Relaxed surfaces of Mn3FeCo4Bi2 (I4/mmm)

Miller indices refer to the conventional cell with roughly a = 4.1 Å, c = 18.0 Å. A slab's termination, or an adsorbate's site, needn't be the most stable one. Unless it was free, the lattice is the bulk crystal's, which may come from another functional.

A (001) slab (2 Bi, 4 Co, 1 Fe and 3 Mn atoms, net moment 20.4 μB), relaxed in r2SCAN:
10
Lattice="4.1283 0 0 0 4.1283 0 0 0 20.8717" pbc="T T F"
Bi 0 0 7.188
Mn 2.064 2.064 7.642
Co 2.064 0 9.053
Co 0 2.064 9.053
Mn 0 0 10.436
Fe 2.064 2.064 10.436
Co 2.064 0 11.819
Co 0 2.064 11.819
Mn 2.064 2.064 13.229
Bi 0 0 13.684

A (001) slab with H added as an adsorbate (8 Bi, 16 Co, 4 Fe, 1 H and 12 Mn atoms, net moment 80.7 μB), relaxed in r2SCAN with the first 24 atoms held:
41
Lattice="8.2567 0 0 0 8.2567 0 0 0 20.8717" pbc="T T F"
Bi 0 0 5.938
Bi 4.128 0 5.938
Bi 0 4.128 5.938
Bi 4.128 4.128 5.938
Mn 2.064 2.064 6.392
Mn 6.193 2.064 6.392
Mn 2.064 6.193 6.392
Mn 6.193 6.193 6.392
Co 2.064 0 7.803
Co 6.193 0 7.803
Co 0 2.064 7.803
Co 4.128 2.064 7.803
Co 2.064 4.128 7.803
Co 6.193 4.128 7.803
Co 0 6.193 7.803
Co 4.128 6.193 7.803
Mn 0 0 9.186
Mn 4.128 0 9.186
Fe 2.064 2.064 9.186
Fe 6.193 2.064 9.186
Mn 0 4.128 9.186
Mn 4.128 4.128 9.186
Fe 2.064 6.193 9.186
Fe 6.193 6.193 9.186
Co 2.064 0.003 10.565
Co 6.193 0 10.562
Co 0.003 2.064 10.565
Co 4.125 2.064 10.565
Co 2.064 4.125 10.565
Co 6.193 4.128 10.562
Co 0 6.193 10.562
Co 4.128 6.193 10.562
Mn 2.064 2.064 12.028
Mn 6.193 2.064 11.97
Mn 2.064 6.193 11.97
Mn 6.193 6.193 11.968
Bi 0.005 0.005 12.429
Bi 4.123 0.005 12.429
Bi 0.005 4.123 12.429
Bi 4.123 4.123 12.429
H 2.064 2.064 13.662

A (001) slab with CO added as an adsorbate (8 Bi, 1 C, 16 Co, 4 Fe, 12 Mn and 1 O atoms, net moment 81 μB), relaxed in r2SCAN with the first 24 atoms held:
42
Lattice="8.2567 0 0 0 8.2567 0 0 0 20.8717" pbc="T T F"
Bi 0 0 5.938
Bi 4.128 0 5.938
Bi 0 4.128 5.938
Bi 4.128 4.128 5.938
Mn 2.064 2.064 6.392
Mn 6.193 2.064 6.392
Mn 2.064 6.193 6.392
Mn 6.193 6.193 6.392
Co 2.064 0 7.803
Co 6.193 0 7.803
Co 0 2.064 7.803
Co 4.128 2.064 7.803
Co 2.064 4.128 7.803
Co 6.193 4.128 7.803
Co 0 6.193 7.803
Co 4.128 6.193 7.803
Mn 0 0 9.186
Mn 4.128 0 9.186
Fe 2.064 2.064 9.186
Fe 6.193 2.064 9.186
Mn 0 4.128 9.186
Mn 4.128 4.128 9.186
Fe 2.064 6.193 9.186
Fe 6.193 6.193 9.186
Co 2.064 0.017 10.582
Co 6.193 0 10.56
Co 0.017 2.064 10.582
Co 4.111 2.064 10.582
Co 2.064 4.111 10.582
Co 6.193 4.128 10.56
Co 0 6.193 10.56
Co 4.128 6.193 10.56
Mn 6.193 2.064 11.971
Mn 2.064 6.193 11.971
Mn 6.193 6.192 11.97
Mn 2.064 2.064 12.065
Bi 4.144 4.145 12.423
Bi 8.241 4.145 12.423
Bi 4.146 8.24 12.422
Bi 8.239 8.24 12.422
C 2.065 2.062 14.086
O 2.063 2.06 15.227

A (001) slab (8 Bi, 16 Co, 4 Fe and 12 Mn atoms, net moment 81.5 μB), relaxed in r2SCAN with the first 24 atoms held:
40
Lattice="8.2567 0 0 0 8.2567 0 0 0 20.8717" pbc="T T F"
Bi 0 0 5.938
Bi 4.128 0 5.938
Bi 0 4.128 5.938
Bi 4.128 4.128 5.938
Mn 2.064 2.064 6.392
Mn 6.193 2.064 6.392
Mn 2.064 6.193 6.392
Mn 6.193 6.193 6.392
Co 2.064 0 7.803
Co 6.193 0 7.803
Co 0 2.064 7.803
Co 4.128 2.064 7.803
Co 2.064 4.128 7.803
Co 6.193 4.128 7.803
Co 0 6.193 7.803
Co 4.128 6.193 7.803
Mn 0 0 9.186
Mn 4.128 0 9.186
Fe 2.064 2.064 9.186
Fe 6.193 2.064 9.186
Mn 0 4.128 9.186
Mn 4.128 4.128 9.186
Fe 2.064 6.193 9.186
Fe 6.193 6.193 9.186
Co 2.064 0.001 10.569
Co 6.193 0 10.568
Co 0.001 2.064 10.568
Co 4.128 2.064 10.568
Co 2.064 4.128 10.568
Co 6.193 4.128 10.568
Co 0 6.193 10.568
Co 4.128 6.193 10.568
Mn 2.064 2.064 11.98
Mn 6.193 2.064 11.979
Mn 2.064 6.193 11.979
Mn 6.193 6.192 11.98
Bi 4.13 -0.001 12.433
Bi 8.255 -0.001 12.433
Bi 0 4.129 12.433
Bi 4.128 4.129 12.433
